Relaxed surfaces of N3Hf4P2 (R-3m)

Miller indices refer to the conventional cell with roughly a = 3.3 Å, c = 40.5 Å. A slab's termination, or an adsorbate's site, needn't be the most stable one. Unless it was free, the lattice is the bulk crystal's, which may come from another functional.

A (0001) slab (4 Hf, 3 N and 2 P atoms), relaxed in RPBE:
9
Lattice="3.3341 0 0 -1.6671 2.8874 0 0 0 26.1232" pbc="T T F"
P 0 0 7.344
Hf 1.667 0.962 9.192
N 0 1.925 10.47
Hf 0 0 11.779
N 1.667 0.962 13.062
Hf 0 1.925 14.345
N 0 0 15.653
Hf 1.667 0.962 16.931
P 0 1.925 18.779

A (0001) slab with CO added as an adsorbate (1 C, 16 Hf, 12 N, 1 O and 8 P atoms), relaxed in RPBE with the first 20 atoms held:
38
Lattice="6.6683 0 0 -3.3341 5.7749 0 0 0 26.1232" pbc="T T F"
P 0 0 6.094
P 3.334 0 6.094
P -1.667 2.887 6.094
P 1.667 2.887 6.094
Hf 1.667 0.962 7.942
Hf 5.001 0.962 7.942
Hf 0 3.85 7.942
Hf 3.334 3.85 7.942
N 0 1.925 9.22
N 3.334 1.925 9.22
N -1.667 4.812 9.22
N 1.667 4.812 9.22
Hf 0 0 10.529
Hf 3.334 0 10.529
Hf -1.667 2.887 10.529
Hf 1.667 2.887 10.529
N 1.667 0.962 11.812
N 5.001 0.962 11.812
N 0 3.85 11.812
N 3.334 3.85 11.812
Hf 0.019 1.941 13.103
Hf 3.324 1.931 13.085
Hf -1.656 4.806 13.127
Hf 1.663 4.788 13.103
N -1.641 2.934 14.393
N 1.644 2.901 14.418
N -0.027 5.73 14.393
N -3.316 5.765 14.385
Hf 4.965 0.983 15.532
Hf 1.664 0.967 15.67
Hf 3.328 3.851 15.67
Hf -0.031 3.868 15.877
P 3.403 1.885 17.434
P -0.039 1.79 17.454
P -1.764 4.868 17.529
P 1.765 4.914 17.454
C 5.828 0.485 18.648
O 5.725 0.544 19.831

A (0001) slab with CO added as an adsorbate (1 C, 16 Hf, 12 N, 1 O and 8 P atoms), relaxed in RPBE with the first 20 atoms held:
38
Lattice="6.6683 0 0 -3.3341 5.7749 0 0 0 26.1232" pbc="T T F"
P 0 0 6.094
P 3.334 0 6.094
P -1.667 2.887 6.094
P 1.667 2.887 6.094
Hf 1.667 0.962 7.942
Hf 5.001 0.962 7.942
Hf 0 3.85 7.942
Hf 3.334 3.85 7.942
N 0 1.925 9.22
N 3.334 1.925 9.22
N -1.667 4.812 9.22
N 1.667 4.812 9.22
Hf 0 0 10.529
Hf 3.334 0 10.529
Hf -1.667 2.887 10.529
Hf 1.667 2.887 10.529
N 1.667 0.962 11.812
N 5.001 0.962 11.812
N 0 3.85 11.812
N 3.334 3.85 11.812
Hf -0.023 1.947 13.113
Hf 3.351 1.934 13.104
Hf -1.659 4.781 13.113
Hf 1.655 4.805 13.115
N -1.647 2.898 14.43
N 1.65 2.915 14.371
N 0.016 5.745 14.371
N 3.32 5.766 14.354
Hf 1.693 0.976 15.586
Hf 5.021 0.929 15.691
Hf 3.316 3.882 15.691
Hf 0.034 3.868 15.769
P 3.402 1.962 17.341
P 0.003 1.846 17.534
P 1.706 4.833 17.524
P -1.732 4.851 17.534
C 1.508 0.868 17.859
O 2.516 1.449 18.69

A (0001) slab with CO added as an adsorbate (1 C, 16 Hf, 12 N, 1 O and 8 P atoms), relaxed in RPBE with the first 20 atoms held:
38
Lattice="6.6683 0 0 -3.3341 5.7749 0 0 0 26.1232" pbc="T T F"
P 0 0 6.094
P 3.334 0 6.094
P -1.667 2.887 6.094
P 1.667 2.887 6.094
Hf 1.667 0.962 7.942
Hf 5.001 0.962 7.942
Hf 0 3.85 7.942
Hf 3.334 3.85 7.942
N 0 1.925 9.22
N 3.334 1.925 9.22
N -1.667 4.812 9.22
N 1.667 4.812 9.22
Hf 0 0 10.529
Hf 3.334 0 10.529
Hf -1.667 2.887 10.529
Hf 1.667 2.887 10.529
N 1.667 0.962 11.812
N 5.001 0.962 11.812
N 0 3.85 11.812
N 3.334 3.85 11.812
Hf 0.019 1.915 13.13
Hf 3.316 1.915 13.13
Hf -1.667 4.833 13.13
Hf 1.667 4.812 13.093
N 0.071 0.04 14.425
N 3.263 0.04 14.425
N 1.667 2.806 14.425
N -1.667 2.888 14.371
Hf 5.001 0.91 15.572
Hf 0.045 3.874 15.574
Hf 3.289 3.875 15.574
Hf 1.667 0.961 15.964
P 1.667 4.816 17.407
P -0.48 2.2 17.606
P 3.814 2.2 17.605
P -1.667 4.26 17.608
C 1.669 0.967 18.326
O 1.668 0.967 19.488

A (0001) slab (16 Hf, 12 N and 8 P atoms), relaxed in RPBE with the first 20 atoms held:
36
Lattice="6.6683 0 0 -3.3341 5.7749 0 0 0 26.1232" pbc="T T F"
P 0 0 6.094
P 3.334 0 6.094
P -1.667 2.887 6.094
P 1.667 2.887 6.094
Hf 1.667 0.962 7.942
Hf 5.001 0.962 7.942
Hf 0 3.85 7.942
Hf 3.334 3.85 7.942
N 0 1.925 9.22
N 3.334 1.925 9.22
N -1.667 4.812 9.22
N 1.667 4.812 9.22
Hf 0 0 10.529
Hf 3.334 0 10.529
Hf -1.667 2.887 10.529
Hf 1.667 2.887 10.529
N 1.667 0.962 11.812
N 5.001 0.962 11.812
N 0 3.85 11.812
N 3.334 3.85 11.812
Hf 0.01 1.919 13.129
Hf 3.325 1.919 13.129
Hf -1.667 4.824 13.13
Hf 1.667 4.813 13.155
N 0.042 0.025 14.418
N 3.292 0.024 14.418
N 1.667 2.839 14.418
N -1.667 2.888 14.388
Hf 5.001 0.92 15.627
Hf 0.037 3.872 15.627
Hf 3.297 3.872 15.627
Hf 1.667 0.963 15.688
P 1.667 4.812 17.435
P -0.501 2.214 17.742
P 3.835 2.214 17.741
P -1.667 4.234 17.742
